Relaxed structures from a DFT study of these cases:
- N in place of one Si atom in the top plane of the Si-terminated C54-TiSi2(111) surface; axes a < b < c
- N in place of one Si atom 0.6 Å below the Si-terminated C54-TiSi2(111) surface; axes a < b < c
- N in place of one Si atom 3.1 Å below the Si-terminated C54-TiSi2(111) surface; axes a < b < c
- N in place of one Si atom 4.4 Å below the Si-terminated C54-TiSi2(111) surface; axes a < b < c

They can include metastable forms, forms that only their symmetry keeps from distorting, and reference structures, such as a clean host or a free molecule. Many lattices were held, and may come from another functional. Learned potentials proposed many of the starting structures, and made any amorphous part.

A slab (1 N, 35 Si and 18 Ti atoms), relaxed in rev-vdW-DF2 with the first 15 atoms held:
54
Lattice="7.6399 0 0 -3.5942 8.9087 0 0 0 24.4" pbc="T T F"
Si 1.923 2.756 5.5
Si -1.822 5.725 5.5
Si 2.073 8.695 5.5
Si 4.988 2.775 6.434
Si 1.243 5.744 6.434
Si -2.502 8.714 6.434
Ti 3.425 0.784 6.756
Ti -0.319 3.754 6.756
Ti 3.576 6.724 6.756
Ti 6.49 0.804 7.689
Ti 2.746 3.773 7.689
Ti -0.999 6.743 7.689
Si 1.183 1.783 8.011
Si 5.079 4.752 8.011
Si 1.334 7.722 8.011
Si 4.261 1.819 8.925
Si 0.515 4.802 8.926
Si 4.405 7.769 8.929
Si -1.105 2.862 9.208
Si 2.794 5.83 9.211
Si -0.955 8.793 9.218
Si 1.946 2.845 10.142
Si 2.103 8.794 10.139
Si -1.808 5.85 10.16
Ti 0.389 0.865 10.497
Ti 4.282 3.828 10.496
Ti 0.541 6.807 10.511
Ti 3.442 0.905 11.412
Ti -0.307 3.896 11.41
Ti 3.583 6.839 11.432
Si 5.8 1.837 11.712
Si 2.037 4.8 11.713
Si -1.701 7.816 11.769
Si 1.238 1.865 12.713
Si 5.12 4.85 12.686
Si 1.369 7.895 12.699
Si 3.495 2.95 12.984
Si -0.229 5.911 13.002
Si 3.673 8.872 13.005
Si -1.024 3.023 13.697
Si 2.772 5.937 13.742
Si 2.811 0.203 13.866
Ti 5.113 1.064 14.286
Ti 1.293 3.933 14.342
Ti -2.522 6.83 14.383
Ti 0.678 0.768 15.186
Ti 4.409 4.007 15.16
Ti 0.365 7.114 15.167
N -1.396 8.167 15.278
Si 2.924 2.086 15.414
Si -0.869 4.972 15.536
Si 2.81 8.022 15.473
Si -0.973 2.64 16.021
Si 2.722 5.712 16.096

A slab (1 N, 35 Si and 18 Ti atoms), relaxed in rev-vdW-DF2 with the first 15 atoms held:
54
Lattice="7.6399 0 0 -3.5942 8.9087 0 0 0 24.4" pbc="T T F"
Si 1.923 2.756 5.5
Si -1.822 5.725 5.5
Si 2.073 8.695 5.5
Si 4.988 2.775 6.434
Si 1.243 5.744 6.434
Si -2.502 8.714 6.434
Ti 3.425 0.784 6.756
Ti -0.319 3.754 6.756
Ti 3.576 6.724 6.756
Ti 6.49 0.804 7.689
Ti 2.746 3.773 7.689
Ti -0.999 6.743 7.689
Si 1.183 1.783 8.011
Si 5.079 4.752 8.011
Si 1.334 7.722 8.011
Si 4.262 1.829 8.926
Si 0.515 4.804 8.925
Si 4.411 7.774 8.925
Si -1.1 2.86 9.213
Si 2.794 5.831 9.216
Si -0.948 8.804 9.208
Si 1.95 2.85 10.145
Si -1.79 5.806 10.126
Si 2.102 8.797 10.141
Ti 0.392 0.87 10.512
Ti 4.282 3.826 10.506
Ti 0.54 6.809 10.51
Ti 3.434 0.91 11.442
Ti -0.298 3.887 11.422
Ti 3.571 6.85 11.432
Si -1.723 7.76 11.626
Si 5.796 1.838 11.717
Si 2.041 4.802 11.717
Si 1.274 1.913 12.727
Si 5.14 4.878 12.678
Si 1.367 7.892 12.707
Si 3.529 2.961 13.036
Si -0.229 5.932 13.021
Si 3.666 8.902 13.012
Si -1.04 3.005 13.711
Si 2.785 5.947 13.718
Si -1.002 8.826 13.701
Ti 5.045 1.02 14.333
Ti -2.534 6.858 14.281
Ti 1.302 3.938 14.392
Ti 0.665 1.042 15.145
Ti 4.447 4.088 15.144
Ti 0.551 7.252 15.173
N 3.211 0.432 15.339
Si -0.895 5.218 15.529
Si 3.016 8.147 15.497
Si 2.987 2.187 15.661
Si -0.978 2.829 16.054
Si 2.757 5.833 16.058

A slab (1 N, 35 Si and 18 Ti atoms), relaxed in rev-vdW-DF2 with the first 15 atoms held:
54
Lattice="7.6399 0 0 -3.5942 8.9087 0 0 0 24.4" pbc="T T F"
Si 1.923 2.756 5.5
Si -1.822 5.725 5.5
Si 2.073 8.695 5.5
Si 4.988 2.775 6.434
Si 1.243 5.744 6.434
Si -2.502 8.714 6.434
Ti 3.425 0.784 6.756
Ti -0.319 3.754 6.756
Ti 3.576 6.724 6.756
Ti 6.49 0.804 7.689
Ti 2.746 3.773 7.689
Ti -0.999 6.743 7.689
Si 1.183 1.783 8.011
Si 5.079 4.752 8.011
Si 1.334 7.722 8.011
Si 4.258 1.83 8.927
Si 0.518 4.803 8.924
Si 4.407 7.767 8.93
Si -1.105 2.859 9.206
Si 2.792 5.832 9.217
Si -0.955 8.799 9.212
Si 1.942 2.853 10.141
Si -1.793 5.83 10.139
Si 2.099 8.786 10.142
Ti 0.382 0.858 10.51
Ti 4.278 3.844 10.493
Ti 0.546 6.807 10.514
Ti 3.446 0.897 11.43
Ti -0.314 3.888 11.408
Ti 3.585 6.836 11.446
Si 5.788 1.833 11.708
Si 2.03 4.816 11.717
Si -1.703 7.775 11.7
Si 1.243 1.894 12.683
Si 5.114 4.916 12.686
Si 1.414 7.841 12.768
Si 7.238 0.021 12.946
Si 3.496 2.948 12.972
Si -0.209 5.893 12.999
Si 2.689 0.001 13.733
Si -1.128 3.036 13.685
Si 2.776 5.866 13.806
Ti 4.987 1.06 14.292
Ti 1.217 3.868 14.277
Ti -2.428 6.941 14.39
Ti 4.356 4.075 15.107
Ti 0.705 6.879 15.149
Ti 0.486 0.805 15.203
Si 2.755 2.17 15.53
Si -0.922 5.051 15.549
N 4.082 7.98 15.758
Si 6.511 2.685 16
Si 3.195 6.499 16.076
Si -0.576 8.824 16.097

A slab (1 N, 35 Si and 18 Ti atoms), relaxed in rev-vdW-DF2 with the first 15 atoms held:
54
Lattice="7.6399 0 0 -3.5942 8.9087 0 0 0 24.4" pbc="T T F"
Si 1.923 2.756 5.5
Si -1.822 5.725 5.5
Si 2.073 8.695 5.5
Si 4.988 2.775 6.434
Si 1.243 5.744 6.434
Si -2.502 8.714 6.434
Ti 3.425 0.784 6.756
Ti -0.319 3.754 6.756
Ti 3.576 6.724 6.756
Ti 6.49 0.804 7.689
Ti 2.746 3.773 7.689
Ti -0.999 6.743 7.689
Si 1.183 1.783 8.011
Si 5.079 4.752 8.011
Si 1.334 7.722 8.011
Si 4.261 1.832 8.925
Si 0.515 4.798 8.93
Si 4.413 7.769 8.928
Si -1.096 2.864 9.208
Si 2.792 5.828 9.216
Si -0.948 8.805 9.207
Si 1.943 2.853 10.143
Si -1.793 5.825 10.143
Si 2.104 8.787 10.129
Ti 0.394 0.87 10.508
Ti 4.273 3.84 10.502
Ti 0.54 6.802 10.518
Ti 3.431 0.899 11.418
Ti -0.314 3.887 11.432
Ti 3.606 6.821 11.428
Si 5.775 1.849 11.661
Si 2.032 4.818 11.738
Si -1.711 7.775 11.721
Si 1.222 1.936 12.688
Si 5.15 4.876 12.702
Si 1.421 7.858 12.663
Si 3.706 8.9 12.901
Si 3.497 2.957 12.964
Si -0.185 5.925 13.08
Si -1.09 2.934 13.717
Si 2.839 5.89 13.76
Si -0.821 8.815 13.756
Ti 5.019 0.988 14.286
Ti 1.252 3.922 14.345
Ti -2.484 6.891 14.289
Ti 4.416 3.959 15.138
Ti 1.041 7.267 15.238
Ti 0.086 0.755 15.264
Si 2.71 2.013 15.402
Si -0.817 5.296 15.501
N 2.48 8.713 15.469
Si -0.881 3.017 16.073
Si 2.849 5.657 16.075
Si -1.175 8.578 16.095

A slab (1 N, 35 Si and 18 Ti atoms), relaxed in rev-vdW-DF2 with the first 15 atoms held:
54
Lattice="7.6399 0 0 -3.5942 8.9087 0 0 0 24.4" pbc="T T F"
Si 1.923 2.756 5.5
Si -1.822 5.725 5.5
Si 2.073 8.695 5.5
Si 4.988 2.775 6.434
Si 1.243 5.744 6.434
Si -2.502 8.714 6.434
Ti 3.425 0.784 6.756
Ti -0.319 3.754 6.756
Ti 3.576 6.724 6.756
Ti 6.49 0.804 7.689
Ti 2.746 3.773 7.689
Ti -0.999 6.743 7.689
Si 1.183 1.783 8.011
Si 5.079 4.752 8.011
Si 1.334 7.722 8.011
Si 4.253 1.837 8.923
Si 0.518 4.794 8.929
Si 4.413 7.763 8.928
Si -1.099 2.862 9.209
Si 2.791 5.825 9.219
Si -0.953 8.805 9.203
Si -1.79 5.821 10.142
Si 2.105 8.779 10.136
Si 1.932 2.87 10.153
Ti 0.386 0.865 10.5
Ti 4.274 3.837 10.505
Ti 0.544 6.802 10.508
Ti 3.429 0.909 11.413
Ti -0.313 3.884 11.434
Ti 3.6 6.809 11.436
Si 5.778 1.839 11.663
Si -1.705 7.777 11.706
Si 2.03 4.84 11.777
Si 1.21 1.923 12.68
Si 5.14 4.879 12.704
Si 1.408 7.847 12.673
Si 3.706 8.881 12.89
Si 3.481 2.938 12.991
Si -0.203 5.93 13.042
Si -1.12 2.931 13.708
Si -0.851 8.891 13.736
Si 2.843 5.873 13.921
Ti -2.408 6.929 14.247
Ti 5.01 0.974 14.348
Ti 1.208 3.91 14.297
Ti 4.401 4.008 15.116
Ti 0.159 0.776 15.21
Ti 0.831 7.202 15.178
Si 2.709 2.108 15.461
Si -0.853 5.261 15.498
N 2.447 8.666 15.523
Si 3.29 7.157 15.983
Si -0.939 2.981 16.057
Si -1.125 8.667 16.083

A slab (1 N, 35 Si and 18 Ti atoms), relaxed in rev-vdW-DF2 with the first 15 atoms held:
54
Lattice="7.6399 0 0 -3.5942 8.9087 0 0 0 24.4" pbc="T T F"
Si 1.923 2.756 5.5
Si -1.822 5.725 5.5
Si 2.073 8.695 5.5
Si 4.988 2.775 6.434
Si 1.243 5.744 6.434
Si -2.502 8.714 6.434
Ti 3.425 0.784 6.756
Ti -0.319 3.754 6.756
Ti 3.576 6.724 6.756
Ti 6.49 0.804 7.689
Ti 2.746 3.773 7.689
Ti -0.999 6.743 7.689
Si 1.183 1.783 8.011
Si 5.079 4.752 8.011
Si 1.334 7.722 8.011
Si 4.279 1.821 8.919
Si 0.511 4.803 8.928
Si 4.426 7.8 8.94
Si -1.096 2.858 9.226
Si 2.792 5.852 9.172
Si -0.921 8.79 9.222
Si 1.956 2.845 10.073
Si -1.802 5.863 10.136
Si 2.106 8.832 10.129
Ti 4.294 3.842 10.482
Ti 0.577 6.803 10.52
Ti 0.424 0.798 10.724
Ti 3.491 0.93 11.416
Ti -0.34 3.893 11.436
Ti 3.562 6.862 11.408
Si 1.998 4.824 11.664
Si -1.621 7.81 11.726
Si 5.852 1.752 11.832
Si 1.539 2.314 12.491
N -3.308 8.357 12.454
Si 5.076 4.967 12.647
Si 1.39 7.877 12.804
Si 3.729 2.965 12.956
Si -0.257 5.947 13.006
Si -1.225 3.178 13.727
Si 2.769 5.873 13.743
Si -0.793 8.888 13.73
Ti 0.173 0.852 13.954
Ti -2.594 7.027 14.105
Ti 4.948 1.083 14.405
Ti 1.152 4.012 14.381
Ti 4.259 3.944 15.173
Ti 0.46 6.962 15.205
Si 2.81 8.012 15.189
Si 2.528 2.008 15.299
Si -1.101 5.06 15.547
Si -0.934 2.614 15.946
Si -1.517 8.673 15.961
Si 2.618 5.721 16.118

A slab (1 N, 35 Si and 18 Ti atoms), relaxed in rev-vdW-DF2 with the first 15 atoms held:
54
Lattice="7.6399 0 0 -3.5942 8.9087 0 0 0 24.4" pbc="T T F"
Si 1.923 2.756 5.5
Si -1.822 5.725 5.5
Si 2.073 8.695 5.5
Si 4.988 2.775 6.434
Si 1.243 5.744 6.434
Si -2.502 8.714 6.434
Ti 3.425 0.784 6.756
Ti -0.319 3.754 6.756
Ti 3.576 6.724 6.756
Ti 6.49 0.804 7.689
Ti 2.746 3.773 7.689
Ti -0.999 6.743 7.689
Si 1.183 1.783 8.011
Si 5.079 4.752 8.011
Si 1.334 7.722 8.011
Si 4.26 1.828 8.918
Si 0.508 4.797 8.927
Si 4.407 7.767 8.925
Si -1.114 2.846 9.217
Si 2.791 5.827 9.216
Si -0.952 8.791 9.218
Si 1.963 2.849 10.131
Si -1.829 5.845 10.161
Si 2.131 8.771 10.195
Ti 0.408 0.879 10.472
Ti 4.3 3.82 10.523
Ti 0.501 6.804 10.503
Ti 3.463 0.906 11.409
Ti -0.338 3.879 11.413
Ti 3.562 6.843 11.428
Si 2.016 4.791 11.697
Si 5.846 1.769 11.754
Si -1.796 7.864 11.769
Si 1.27 1.944 12.683
Si 5.111 4.917 12.738
Si 1.36 7.808 12.695
Si 3.516 2.922 12.993
Si -0.248 5.918 12.99
Si -1.062 2.973 13.727
Si 2.742 5.931 13.685
Si 2.731 0.024 13.781
Ti 5.184 0.851 14.338
Ti -2.665 7.09 14.324
N 3.482 8.635 14.292
Ti 1.272 3.948 14.375
Ti 0.524 1.076 15.097
Ti 4.4 3.961 15.139
Ti 0.616 6.991 15.171
Si -1.024 5.173 15.424
Si 2.897 2.042 15.471
Si 2.812 5.729 16.016
Si 2.87 8.149 15.967
Si -1.066 2.805 16.089
Si -1.104 8.614 16.144

A slab (1 N, 35 Si and 18 Ti atoms), relaxed in rev-vdW-DF2 with the first 15 atoms held:
54
Lattice="7.6399 0 0 -3.5942 8.9087 0 0 0 24.4" pbc="T T F"
Si 1.923 2.756 5.5
Si -1.822 5.725 5.5
Si 2.073 8.695 5.5
Si 4.988 2.775 6.434
Si 1.243 5.744 6.434
Si -2.502 8.714 6.434
Ti 3.425 0.784 6.756
Ti -0.319 3.754 6.756
Ti 3.576 6.724 6.756
Ti 6.49 0.804 7.689
Ti 2.746 3.773 7.689
Ti -0.999 6.743 7.689
Si 1.183 1.783 8.011
Si 5.079 4.752 8.011
Si 1.334 7.722 8.011
Si 4.237 1.829 8.927
Si 4.378 7.748 8.936
Si 0.519 4.786 8.956
Si -1.105 2.843 9.197
Si -0.978 8.806 9.219
Si 2.757 5.757 9.317
Si -1.795 5.851 10.132
Si 2.08 8.795 10.142
Si 1.915 2.932 10.158
Ti 0.367 0.844 10.505
Ti 4.332 3.838 10.471
Ti 0.532 6.815 10.516
Ti 3.387 0.951 11.44
Ti -0.307 3.88 11.385
Ti 3.593 6.868 11.43
Si 5.806 1.826 11.711
Si -1.718 7.792 11.747
Si 5.158 4.942 12.642
Si 1.165 1.832 12.741
Si 1.374 7.827 12.716
Si 3.642 3 12.819
Si -0.215 5.89 12.995
Si 3.627 8.855 13.019
Si 2.732 5.888 13.642
Si -1.022 2.995 13.717
N 2.573 4.114 13.674
Si 2.651 0.005 13.797
Ti 4.977 1.039 14.325
Ti -2.534 6.907 14.364
Ti 1.188 3.954 14.998
Ti 4.259 3.995 15.104
Ti 0.474 1.066 15.154
Ti 0.613 6.943 15.155
Si -1.089 5.144 15.571
Si 2.895 8.189 15.565
Si 2.809 2.01 15.678
Si 6.439 2.787 16.069
Si 2.85 5.908 16.076
Si -1.02 8.613 16.154

A slab (1 N, 35 Si and 18 Ti atoms), relaxed in rev-vdW-DF2 with the first 15 atoms held:
54
Lattice="7.6399 0 0 -3.5942 8.9087 0 0 0 24.4" pbc="T T F"
Si 1.923 2.756 5.5
Si -1.822 5.725 5.5
Si 2.073 8.695 5.5
Si 4.988 2.775 6.434
Si 1.243 5.744 6.434
Si -2.502 8.714 6.434
Ti 3.425 0.784 6.756
Ti -0.319 3.754 6.756
Ti 3.576 6.724 6.756
Ti 6.49 0.804 7.689
Ti 2.746 3.773 7.689
Ti -0.999 6.743 7.689
Si 1.183 1.783 8.011
Si 5.079 4.752 8.011
Si 1.334 7.722 8.011
Si 4.26 1.87 8.945
Si 0.494 4.74 8.912
Si 4.438 7.774 8.928
Si 2.739 5.854 9.079
Si -1.103 2.851 9.227
Si -0.906 8.798 9.241
Si 1.903 2.857 10.109
Si -1.729 5.861 10.146
Si 2.087 8.831 10.15
Ti 0.408 0.864 10.529
Ti 4.168 3.981 10.522
Ti 0.695 6.705 10.569
N 2.546 5.444 10.834
Ti 3.458 0.979 11.439
Ti -0.244 3.916 11.413
Ti 3.642 6.886 11.473
Si 5.805 1.903 11.735
Si -1.6 7.798 11.764
Si 1.282 2.038 12.696
Si 5.214 4.931 12.721
Si 1.46 7.893 12.767
Si 7.311 0.076 13.001
Si 3.488 3.052 13.007
Si -0.063 5.873 13.039
Si 2.848 5.839 13.733
Si 2.725 0.057 13.77
Si -1.014 3.015 13.761
Ti 5.057 1.037 14.357
Ti -2.416 6.95 14.363
Ti 1.301 3.928 14.521
Ti 0.535 1.094 15.171
Ti 4.414 4.037 15.164
Ti 0.67 7.017 15.196
Si 2.99 8.074 15.409
Si 2.859 2.127 15.538
Si -0.926 5.126 15.517
Si -1.103 2.782 16.121
Si 2.854 5.801 16.123
Si -0.955 8.699 16.129

A slab (1 N, 35 Si and 18 Ti atoms), relaxed in rev-vdW-DF2 with the first 15 atoms held:
54
Lattice="7.6399 0 0 -3.5942 8.9087 0 0 0 24.4" pbc="T T F"
Si 1.923 2.756 5.5
Si -1.822 5.725 5.5
Si 2.073 8.695 5.5
Si 4.988 2.775 6.434
Si 1.243 5.744 6.434
Si -2.502 8.714 6.434
Ti 3.425 0.784 6.756
Ti -0.319 3.754 6.756
Ti 3.576 6.724 6.756
Ti 6.49 0.804 7.689
Ti 2.746 3.773 7.689
Ti -0.999 6.743 7.689
Si 1.183 1.783 8.011
Si 5.079 4.752 8.011
Si 1.334 7.722 8.011
Si 4.248 1.818 8.933
Si 0.527 4.797 8.922
Si 4.415 7.772 8.922
Si -1.135 2.853 9.153
Si 2.813 5.83 9.249
Si -0.945 8.787 9.228
Si 1.947 2.892 10.142
Si -1.805 5.866 10.14
Si 2.087 8.794 10.143
Ti 0.385 0.871 10.502
Ti 4.297 3.833 10.515
Ti 0.587 6.754 10.636
Ti 3.442 0.94 11.418
Ti -0.376 3.823 11.362
Ti 3.641 6.964 11.446
Si 5.765 1.816 11.726
Si -1.663 7.808 11.73
Si 2.403 4.91 11.893
N 0.703 5.138 12.262
Si 1.251 1.928 12.682
Si 5.147 4.954 12.734
Si 1.493 7.992 12.793
Si 7.321 0.02 13.043
Si 3.51 2.967 13.002
Si -0.259 6.307 13.144
Si -1.086 2.988 13.726
Si 2.707 0.124 13.764
Ti 1.223 4.046 14.154
Si 2.919 6.031 14.168
Ti 5.034 1.096 14.414
Ti -2.376 7.026 14.366
Ti 0.523 1.116 15.145
Ti 4.445 4.069 15.133
Ti 0.71 7.136 15.27
Si 2.755 2.335 15.538
Si -0.862 5.184 15.532
Si 3.047 8.085 15.499
Si -1.087 2.824 16.097
Si -0.895 8.886 16.123
